Relaxed structures from a DFT study of interstitial Li at the coherent twin boundary on (111) in BN (F-43m)

They can include metastable forms and reference structures, such as a clean host or a free molecule. Learned potentials proposed many of the starting structures, and made any amorphous part.

A guest at one site (B192LiN192, charge +1), relaxed in r2SCAN:
385
Lattice="7.6573 -4.4209 0 0 8.8419 0 0 0 33.382" pbc="T T T"
N 7.656 -4.419 1.542
N 6.377 -2.208 1.54
N 2.553 0 1.544
N 5.107 0.002 1.542
N 1.274 2.211 1.542
N 3.831 2.211 1.542
N 6.385 2.213 1.54
N 0 4.421 1.545
N 2.553 4.416 1.54
N 5.105 4.421 1.545
N 1.277 6.629 1.542
N 3.828 6.629 1.542
B 7.647 -2.942 2.04
B 3.832 -0.739 2.044
B 2.553 1.477 2.044
B 5.115 1.479 2.04
B 2.553 5.882 2.04
B 1.273 8.103 2.044
B 6.382 -0.735 2.058
B 1.274 3.684 2.058
B 3.831 3.684 2.058
B 6.38 3.686 2.058
B 0.001 5.893 2.058
B 5.104 5.893 2.058
N 7.624 -2.928 3.62
N 3.843 -0.745 3.622
N 6.381 -0.732 3.634
N 2.553 1.49 3.622
N 5.139 1.493 3.62
N 1.272 3.681 3.634
N 3.833 3.681 3.634
N 6.382 3.689 3.634
N 0.005 5.892 3.634
N 2.553 5.855 3.62
N 5.101 5.892 3.634
N 1.262 8.096 3.622
B 1.171 0.797 4.111
B 3.934 0.797 4.111
B 2.553 7.246 4.111
B 5.116 -1.48 4.159
B 7.649 -1.457 4.159
B 6.4 0.736 4.159
B 7.646 2.94 4.159
B 2.553 2.96 4.159
B 5.114 2.964 4.159
B 1.266 5.142 4.159
B 3.839 5.142 4.159
B 6.362 5.157 4.159
Li 2.553 0 4.684
N 5.106 -1.474 5.722
N 7.656 -1.472 5.722
N 1.261 0.745 5.734
N 3.844 0.745 5.734
N 6.384 0.737 5.722
N 2.553 2.948 5.722
N 5.107 2.949 5.722
N 1.275 5.155 5.722
N 3.83 5.155 5.722
N 6.378 5.158 5.722
N 0 7.368 5.722
N 2.553 7.35 5.734
B 6.382 -2.211 6.252
B 5.119 -0.004 6.257
B 1.273 2.224 6.257
B 3.832 2.224 6.257
B 6.38 2.21 6.252
B 0 4.421 6.253
B 2.553 4.422 6.252
B 5.105 4.421 6.253
B 7.643 4.417 6.257
B 1.266 6.621 6.257
B 3.839 6.621 6.257
B 2.553 0 6.379
N 3.831 -2.212 7.81
N 6.382 -2.211 7.807
N 2.553 0 7.849
N 5.107 -0.002 7.81
N 1.277 2.212 7.81
N 3.828 2.212 7.81
N 6.38 2.209 7.807
N 0 4.421 7.807
N 2.553 4.422 7.807
N 5.105 4.421 7.807
N 7.656 4.419 7.81
N 1.274 6.63 7.81
B 5.108 -2.95 8.343
B 7.656 -2.947 8.344
B 6.384 -0.739 8.343
B 5.106 1.474 8.344
B 7.655 1.471 8.343
B 1.276 3.687 8.343
B 3.829 3.687 8.343
B 6.378 3.682 8.343
B 2.553 5.892 8.344
B 3.843 -0.745 8.358
B 2.553 1.489 8.358
B 1.262 8.097 8.358
N 5.106 -2.948 9.907
N 3.832 -0.739 9.912
N 6.382 -0.738 9.907
N 0 1.473 9.907
N 2.553 1.477 9.912
N 5.105 1.473 9.907
N 1.276 3.685 9.907
N 3.829 3.685 9.907
N 6.38 3.683 9.907
N -0.001 5.894 9.907
N 2.553 5.894 9.907
N 1.273 8.103 9.912
B 6.381 -2.211 10.439
B 2.553 0 10.443
B 5.108 0 10.441
B 1.275 2.212 10.441
B 3.83 2.212 10.441
B 6.381 2.21 10.439
B 0 4.421 10.439
B 2.553 4.421 10.439
B 5.105 4.421 10.439
B 7.655 4.421 10.441
B 1.275 6.629 10.441
B 3.83 6.629 10.441
N 6.381 -2.211 11.99
N -0.001 0 11.991
N 2.553 0 11.991
N 5.106 0 11.991
N 1.276 2.211 11.991
N 3.829 2.211 11.991
N 6.381 2.21 11.99
N 0 4.421 11.991
N 2.553 4.421 11.99
N 5.105 4.421 11.991
N 1.276 6.63 11.991
N 3.829 6.63 11.991
B 6.381 -3.684 12.518
B 5.105 -1.474 12.518
B 1.276 0.737 12.518
B 3.829 0.737 12.518
B 6.382 0.737 12.518
B 0 2.947 12.518
B 2.553 2.947 12.518
B 5.105 2.947 12.518
B 1.276 5.157 12.518
B 3.829 5.157 12.518
B 0 7.368 12.518
B 2.553 7.367 12.518
N 6.381 -3.684 14.072
N 2.553 -1.474 14.071
N 5.105 -1.474 14.072
N 1.276 0.737 14.071
N 3.829 0.737 14.071
N 6.381 0.737 14.072
N 0 2.947 14.072
N 2.553 2.947 14.072
N 5.105 2.947 14.072
N 1.276 5.157 14.072
N 3.829 5.157 14.072
N 0 7.368 14.072
B 5.105 -2.948 14.597
B 1.276 -0.737 14.597
B 3.829 -0.737 14.597
B 6.381 -0.737 14.597
B 0 1.473 14.597
B 2.553 1.473 14.597
B 5.105 1.473 14.597
B 1.276 3.684 14.597
B 3.829 3.684 14.597
B 6.381 3.684 14.597
B 0 5.894 14.597
B 2.553 5.894 14.597
N 5.105 -2.948 16.153
N 1.276 -0.737 16.152
N 3.829 -0.737 16.152
N 6.381 -0.737 16.153
N 0 1.473 16.153
N 2.553 1.473 16.152
N 5.105 1.473 16.153
N 1.276 3.684 16.153
N 3.829 3.684 16.153
N 6.381 3.684 16.153
N 0 5.894 16.153
N 2.553 5.894 16.153
B 3.829 -2.211 16.676
B 6.381 -2.211 16.676
B 0 0 16.676
B 2.553 0 16.676
B 5.105 0 16.676
B 1.276 2.21 16.676
B 3.829 2.21 16.676
B 6.381 2.21 16.676
B 0 4.421 16.676
B 2.553 4.421 16.676
B 5.105 4.421 16.676
B 1.276 6.631 16.676
N 3.829 -2.211 18.234
N 6.381 -2.211 18.234
N 0 0 18.234
N 2.553 0 18.234
N 5.105 0 18.234
N 1.276 2.21 18.234
N 3.829 2.21 18.234
N 6.381 2.21 18.234
N 0 4.421 18.234
N 2.553 4.421 18.234
N 5.105 4.421 18.234
N 1.276 6.631 18.234
B 6.381 -3.684 18.756
B 2.553 -1.474 18.756
B 5.105 -1.474 18.756
B 1.276 0.736 18.756
B 3.829 0.736 18.756
B 6.381 0.736 18.756
B 0 2.947 18.756
B 2.553 2.947 18.756
B 5.105 2.947 18.756
B 1.276 5.157 18.756
B 3.829 5.157 18.756
B 0 7.368 18.756
N 6.381 -3.684 20.316
N 2.553 -1.474 20.316
N 5.105 -1.474 20.316
N 1.276 0.736 20.316
N 3.829 0.736 20.316
N 6.381 0.736 20.316
N 0 2.947 20.316
N 2.553 2.947 20.316
N 5.105 2.947 20.316
N 1.276 5.157 20.316
N 3.829 5.157 20.316
N 0 7.368 20.316
B 5.105 -2.948 20.836
B 1.276 -0.737 20.836
B 3.829 -0.737 20.836
B 6.381 -0.737 20.836
B 0 1.473 20.836
B 2.553 1.473 20.836
B 5.105 1.473 20.836
B 1.276 3.684 20.836
B 3.829 3.684 20.836
B 6.381 3.684 20.836
B 0 5.894 20.836
B 2.553 5.894 20.836
N 5.105 -2.948 22.399
N 1.276 -0.737 22.399
N 3.829 -0.737 22.399
N 6.381 -0.737 22.399
N 0 1.473 22.399
N 2.553 1.473 22.399
N 5.105 1.473 22.399
N 1.276 3.684 22.399
N 3.829 3.684 22.399
N 6.381 3.684 22.399
N 0 5.894 22.399
N 2.553 5.894 22.399
B 3.829 -2.211 22.917
B 6.381 -2.211 22.917
B 0 0 22.917
B 2.553 0 22.917
B 5.105 0 22.917
B 1.276 2.21 22.917
B 3.829 2.21 22.917
B 6.381 2.21 22.917
B 0 4.421 22.917
B 2.553 4.421 22.917
B 5.105 4.421 22.917
B 1.276 6.631 22.917
N 3.829 -2.211 24.481
N 6.381 -2.211 24.481
N 0 0 24.481
N 2.553 0 24.481
N 5.105 0 24.481
N 1.276 2.21 24.481
N 3.829 2.21 24.481
N 6.381 2.21 24.481
N 0 4.421 24.481
N 2.553 4.421 24.481
N 5.105 4.421 24.481
N 1.276 6.631 24.481
B 6.381 -3.684 25.002
B 2.553 -1.474 25.002
B 5.105 -1.474 25.002
B 1.276 0.736 25.002
B 3.829 0.736 25.002
B 6.381 0.736 25.002
B 0 2.947 25.002
B 2.553 2.947 25.002
B 5.105 2.947 25.002
B 1.276 5.157 25.002
B 3.829 5.157 25.002
B 0 7.368 25.002
N 6.381 -3.684 26.581
N 2.553 -1.474 26.581
N 5.105 -1.474 26.582
N 1.276 0.736 26.581
N 3.829 0.736 26.581
N 6.381 0.736 26.581
N 0 2.947 26.581
N 2.553 2.947 26.582
N 5.105 2.947 26.582
N 1.276 5.157 26.581
N 3.829 5.157 26.581
N 0 7.368 26.582
B 3.829 -2.211 27.099
B 6.381 -2.211 27.099
B 0 0 27.099
B 2.553 0 27.099
B 5.105 0 27.099
B 1.276 2.21 27.099
B 3.829 2.21 27.099
B 6.381 2.21 27.099
B 0 4.421 27.099
B 2.553 4.421 27.099
B 5.105 4.421 27.099
B 1.276 6.631 27.099
N 3.829 -2.211 28.667
N 6.381 -2.211 28.667
N 0 0 28.667
N 2.553 0 28.667
N 5.105 0 28.667
N 1.276 2.21 28.667
N 3.829 2.21 28.667
N 6.381 2.21 28.667
N 0 4.421 28.667
N 2.553 4.421 28.667
N 5.105 4.421 28.667
N 1.276 6.631 28.667
B 5.105 -2.948 29.181
B 1.276 -0.737 29.18
B 3.829 -0.737 29.18
B 6.381 -0.737 29.181
B 0 1.473 29.181
B 2.553 1.473 29.18
B 5.105 1.473 29.181
B 1.276 3.684 29.181
B 3.829 3.684 29.181
B 6.381 3.684 29.181
B 0 5.894 29.181
B 2.553 5.894 29.181
N 5.105 -2.948 30.752
N 1.276 -0.737 30.752
N 3.829 -0.737 30.752
N 6.381 -0.737 30.752
N 0 1.473 30.752
N 2.553 1.473 30.752
N 5.105 1.473 30.752
N 1.276 3.684 30.752
N 3.829 3.684 30.752
N 6.381 3.684 30.752
N 0 5.894 30.752
N 2.553 5.894 30.753
B 6.381 -3.684 31.264
B 2.553 -1.474 31.263
B 5.105 -1.474 31.263
B 1.276 0.736 31.263
B 3.829 0.736 31.263
B 6.382 0.737 31.264
B 0 2.947 31.264
B 2.553 2.947 31.263
B 5.105 2.947 31.264
B 1.276 5.157 31.264
B 3.829 5.157 31.264
B 0 7.368 31.263
N 6.38 -3.684 32.838
N 2.553 -1.474 32.838
N 5.104 -1.474 32.837
N 1.276 0.737 32.838
N 3.829 0.737 32.838
N 6.382 0.737 32.838
N -0.001 2.947 32.838
N 2.553 2.946 32.837
N 5.106 2.947 32.838
N 1.276 5.157 32.838
N 3.829 5.157 32.838
N 0.001 7.368 32.837
B 7.656 -4.421 33.347
B 6.379 -2.21 33.347
B 2.553 0 33.346
B 5.106 0 33.347
B 1.275 2.211 33.347
B 3.83 2.211 33.347
B 6.383 2.211 33.347
B 0 4.421 33.35
B 2.553 4.418 33.347
B 5.105 4.421 33.35
B 1.276 6.63 33.347
B 3.829 6.63 33.347

A guest at one site (B192LiN192, charge +1), relaxed in r2SCAN:
385
Lattice="7.6573 -4.4209 0 0 8.8419 0 0 0 33.382" pbc="T T T"
N 6.38 -2.211 1.541
N 2.553 -0.004 1.536
N 5.107 -0.001 1.541
N 7.656 0 1.541
N 1.273 2.212 1.536
N 3.832 2.212 1.536
N 6.383 2.21 1.541
N 2.553 4.422 1.541
N 5.106 4.421 1.541
N 7.656 4.419 1.541
N 1.276 6.629 1.541
N 3.829 6.629 1.541
B 7.651 -2.948 2.046
B 3.832 -0.743 2.046
B 2.553 1.473 2.024
B 5.112 1.473 2.046
B 1.273 3.689 2.046
B 3.832 3.689 2.046
B 1.273 8.099 2.046
B 5.105 -2.948 2.056
B 6.383 -0.738 2.056
B 6.38 3.683 2.056
B 0 5.894 2.056
B 2.553 5.896 2.056
N 7.645 -2.95 3.625
N 5.105 -2.948 3.633
N 3.837 -0.747 3.625
N 6.386 -0.74 3.635
N 2.553 1.473 3.579
N 5.118 1.47 3.625
N 1.272 3.696 3.625
N 3.833 3.696 3.625
N 6.376 3.681 3.635
N 0 5.894 3.633
N 2.553 5.9 3.635
N 1.268 8.095 3.625
B 1.212 0.699 4.1
B 3.893 0.699 4.1
B 2.553 3.021 4.1
B 5.115 -1.483 4.155
B 7.656 -1.473 4.153
B 6.394 0.732 4.155
B 5.106 2.948 4.153
B 7.647 2.938 4.155
B 1.274 5.17 4.155
B 3.831 5.17 4.155
B 6.369 5.153 4.155
B 2.553 7.366 4.153
Li 2.553 1.473 5.198
N 5.109 -1.479 5.724
N 7.647 -1.468 5.727
N 1.233 0.711 5.741
N 3.872 0.711 5.741
N 6.387 0.735 5.724
N 7.654 2.942 5.724
N 2.553 2.997 5.741
N 5.115 2.953 5.727
N 1.274 5.163 5.724
N 3.831 5.163 5.724
N 6.375 5.156 5.724
N 2.553 7.356 5.727
B 6.373 -2.215 6.254
B 2.553 -0.074 6.301
B 5.132 -0.016 6.261
B 1.213 2.246 6.301
B 3.892 2.246 6.301
B 6.39 2.206 6.254
B -0.001 4.429 6.254
B 5.106 4.429 6.254
B 7.63 4.405 6.261
B 2.553 4.452 6.261
B 1.269 6.626 6.254
B 3.836 6.626 6.254
N 3.831 -2.211 7.811
N 6.38 -2.212 7.811
N 2.553 -0.009 7.821
N 5.111 -0.004 7.814
N 1.269 2.214 7.821
N 3.836 2.214 7.821
N 6.382 2.208 7.811
N 0.001 4.422 7.811
N 2.553 4.427 7.814
N 5.104 4.422 7.811
N 7.652 4.417 7.814
N 1.275 6.631 7.811
B 5.105 -2.948 8.347
B 6.385 -0.739 8.348
B 2.553 1.473 8.347
B 6.378 3.682 8.348
B 0 5.894 8.347
B 2.553 5.898 8.348
B 7.648 -2.952 8.352
B 3.837 -0.744 8.352
B 5.115 1.469 8.352
B 1.275 3.694 8.352
B 3.831 3.694 8.352
B 1.268 8.098 8.352
N 5.105 -2.948 9.91
N 7.656 -2.949 9.911
N 3.831 -0.738 9.911
N 6.383 -0.738 9.911
N 2.553 1.473 9.906
N 5.107 1.472 9.911
N 1.277 3.686 9.911
N 3.829 3.686 9.911
N 6.38 3.683 9.911
N 0 5.894 9.91
N 2.553 5.896 9.911
N 1.275 8.104 9.911
B 3.829 -2.212 10.443
B 6.38 -2.211 10.443
B 2.553 -0.002 10.441
B 5.107 -0.002 10.444
B 1.275 2.211 10.441
B 3.83 2.211 10.441
B 6.382 2.21 10.443
B 0 4.421 10.443
B 2.553 4.422 10.444
B 5.105 4.421 10.443
B 7.656 4.419 10.444
B 1.276 6.63 10.443
N 3.829 -2.211 11.993
N 6.381 -2.211 11.993
N 0 -0.001 11.993
N 2.553 0 11.991
N 5.105 -0.001 11.993
N 1.277 2.21 11.991
N 3.829 2.21 11.991
N 6.381 2.21 11.993
N 0 4.421 11.993
N 2.553 4.421 11.993
N 5.105 4.421 11.993
N 1.276 6.631 11.993
B 6.381 -3.685 12.521
B 2.553 -1.474 12.52
B 5.105 -1.474 12.521
B 1.276 0.736 12.519
B 3.829 0.736 12.519
B 6.381 0.736 12.521
B 0 2.947 12.52
B 2.553 2.947 12.519
B 5.105 2.947 12.52
B 1.276 5.157 12.521
B 3.829 5.157 12.521
B 0 7.368 12.521
N 6.381 -3.685 14.073
N 2.553 -1.474 14.073
N 5.105 -1.474 14.073
N 1.277 0.736 14.072
N 3.829 0.736 14.072
N 6.381 0.736 14.073
N 0 2.947 14.073
N 2.553 2.947 14.072
N 5.105 2.947 14.073
N 1.276 5.157 14.073
N 3.829 5.157 14.073
N 0 7.368 14.073
B 5.105 -2.948 14.599
B 1.276 -0.737 14.599
B 3.829 -0.737 14.599
B 6.381 -0.737 14.599
B 0 1.473 14.599
B 2.553 1.473 14.598
B 5.105 1.473 14.599
B 1.277 3.684 14.599
B 3.829 3.684 14.599
B 6.381 3.684 14.599
B 0 5.894 14.599
B 2.553 5.894 14.599
N 5.105 -2.948 16.154
N 1.276 -0.737 16.154
N 3.829 -0.737 16.154
N 6.381 -0.737 16.154
N 0 1.473 16.154
N 2.553 1.473 16.153
N 5.105 1.473 16.154
N 1.277 3.684 16.154
N 3.829 3.684 16.154
N 6.381 3.684 16.154
N 0 5.894 16.154
N 2.553 5.894 16.154
B 3.829 -2.211 16.678
B 6.381 -2.211 16.678
B 0 -0.001 16.678
B 2.553 0 16.678
B 5.105 -0.001 16.678
B 1.277 2.21 16.678
B 3.829 2.21 16.678
B 6.381 2.21 16.678
B 0 4.42 16.678
B 2.553 4.42 16.678
B 5.105 4.42 16.678
B 1.276 6.631 16.678
N 3.829 -2.211 18.235
N 6.381 -2.211 18.235
N 0 -0.001 18.235
N 2.553 -0.001 18.235
N 5.105 -0.001 18.235
N 1.276 2.21 18.235
N 3.829 2.21 18.235
N 6.381 2.21 18.235
N 0 4.42 18.235
N 2.553 4.42 18.235
N 5.105 4.42 18.235
N 1.276 6.631 18.235
B 6.381 -3.685 18.757
B 2.553 -1.474 18.757
B 5.105 -1.474 18.757
B 1.276 0.736 18.757
B 3.829 0.736 18.757
B 6.381 0.736 18.757
B 0 2.947 18.757
B 2.553 2.947 18.757
B 5.105 2.947 18.757
B 1.276 5.157 18.757
B 3.829 5.157 18.757
B 0 7.368 18.757
N 6.381 -3.685 20.316
N 2.553 -1.474 20.316
N 5.105 -1.474 20.316
N 1.276 0.736 20.316
N 3.829 0.736 20.316
N 6.381 0.736 20.316
N 0 2.947 20.316
N 2.553 2.947 20.316
N 5.105 2.947 20.316
N 1.276 5.157 20.316
N 3.829 5.157 20.316
N 0 7.368 20.316
B 5.105 -2.948 20.837
B 1.276 -0.737 20.837
B 3.829 -0.737 20.837
B 6.381 -0.737 20.837
B 0 1.473 20.837
B 2.553 1.473 20.837
B 5.105 1.473 20.837
B 1.276 3.684 20.837
B 3.829 3.684 20.837
B 6.381 3.684 20.837
B 0 5.894 20.837
B 2.553 5.894 20.837
N 5.105 -2.948 22.399
N 1.276 -0.737 22.399
N 3.829 -0.737 22.399
N 6.381 -0.737 22.399
N 0 1.473 22.399
N 2.553 1.473 22.399
N 5.105 1.473 22.399
N 1.276 3.684 22.399
N 3.829 3.684 22.399
N 6.381 3.684 22.399
N 0 5.894 22.399
N 2.553 5.894 22.399
B 3.829 -2.211 22.917
B 6.381 -2.211 22.917
B 0 -0.001 22.917
B 2.553 -0.001 22.917
B 5.105 -0.001 22.917
B 1.276 2.21 22.917
B 3.829 2.21 22.917
B 6.381 2.21 22.917
B 0 4.42 22.917
B 2.553 4.42 22.917
B 5.105 4.42 22.917
B 1.276 6.631 22.917
N 3.829 -2.211 24.481
N 6.381 -2.211 24.481
N 0 -0.001 24.481
N 2.553 -0.001 24.481
N 5.105 -0.001 24.481
N 1.276 2.21 24.481
N 3.829 2.21 24.481
N 6.381 2.21 24.481
N 0 4.42 24.481
N 2.553 4.42 24.481
N 5.105 4.42 24.481
N 1.276 6.631 24.481
B 6.381 -3.685 25.002
B 2.553 -1.474 25.002
B 5.105 -1.474 25.002
B 1.276 0.736 25.002
B 3.829 0.736 25.002
B 6.381 0.736 25.002
B 0 2.947 25.002
B 2.553 2.947 25.002
B 5.105 2.947 25.002
B 1.276 5.157 25.002
B 3.829 5.157 25.002
B 0 7.368 25.002
N 6.381 -3.685 26.581
N 2.553 -1.474 26.581
N 5.105 -1.474 26.581
N 1.276 0.736 26.581
N 3.829 0.736 26.581
N 6.381 0.736 26.581
N 0 2.947 26.581
N 2.553 2.947 26.581
N 5.105 2.947 26.581
N 1.276 5.157 26.581
N 3.829 5.157 26.581
N 0 7.368 26.581
B 3.829 -2.211 27.099
B 6.381 -2.211 27.099
B 0 -0.001 27.099
B 2.553 -0.001 27.099
B 5.105 -0.001 27.099
B 1.276 2.21 27.099
B 3.829 2.21 27.099
B 6.381 2.21 27.099
B 0 4.42 27.099
B 2.553 4.42 27.099
B 5.105 4.42 27.099
B 1.276 6.631 27.099
N 3.829 -2.211 28.666
N 6.381 -2.211 28.666
N 0 -0.001 28.666
N 2.553 -0.001 28.666
N 5.105 -0.001 28.666
N 1.276 2.21 28.666
N 3.829 2.21 28.666
N 6.381 2.21 28.666
N 0 4.42 28.666
N 2.553 4.42 28.666
N 5.105 4.42 28.666
N 1.276 6.631 28.666
B 5.105 -2.948 29.18
B 1.276 -0.737 29.18
B 3.829 -0.737 29.18
B 6.381 -0.737 29.18
B 0 1.473 29.18
B 2.553 1.473 29.18
B 5.105 1.473 29.18
B 1.276 3.684 29.18
B 3.829 3.684 29.18
B 6.381 3.684 29.18
B 0 5.894 29.18
B 2.553 5.894 29.18
N 5.105 -2.948 30.751
N 1.276 -0.738 30.751
N 3.829 -0.738 30.751
N 6.381 -0.737 30.751
N 0 1.473 30.751
N 2.553 1.473 30.751
N 5.105 1.473 30.751
N 1.276 3.684 30.751
N 3.829 3.684 30.751
N 6.382 3.684 30.751
N 0 5.894 30.751
N 2.553 5.894 30.751
B 6.381 -3.685 31.263
B 5.105 -1.474 31.263
B 1.276 0.736 31.262
B 3.829 0.736 31.262
B 6.381 0.736 31.263
B 0 2.947 31.262
B 2.553 2.947 31.262
B 5.106 2.947 31.262
B 1.276 5.157 31.263
B 3.829 5.157 31.263
B 0 7.368 31.263
B 2.553 7.367 31.262
N 6.381 -3.684 32.837
N 5.105 -1.474 32.837
N 7.656 -1.474 32.836
N 1.276 0.736 32.836
N 3.829 0.736 32.836
N 6.381 0.737 32.837
N 2.553 2.947 32.836
N 5.106 2.947 32.836
N 1.276 5.157 32.837
N 3.829 5.157 32.837
N 0.001 7.368 32.837
N 2.553 7.366 32.836
B 6.38 -2.211 33.347
B 2.553 -0.003 33.343
B 5.106 -0.001 33.347
B 1.274 2.211 33.343
B 3.831 2.211 33.343
B 6.382 2.21 33.347
B -0.001 4.421 33.347
B 2.553 4.421 33.347
B 5.106 4.421 33.347
B 1.276 6.63 33.347
B 3.829 6.63 33.347
B -0.001 8.841 33.347
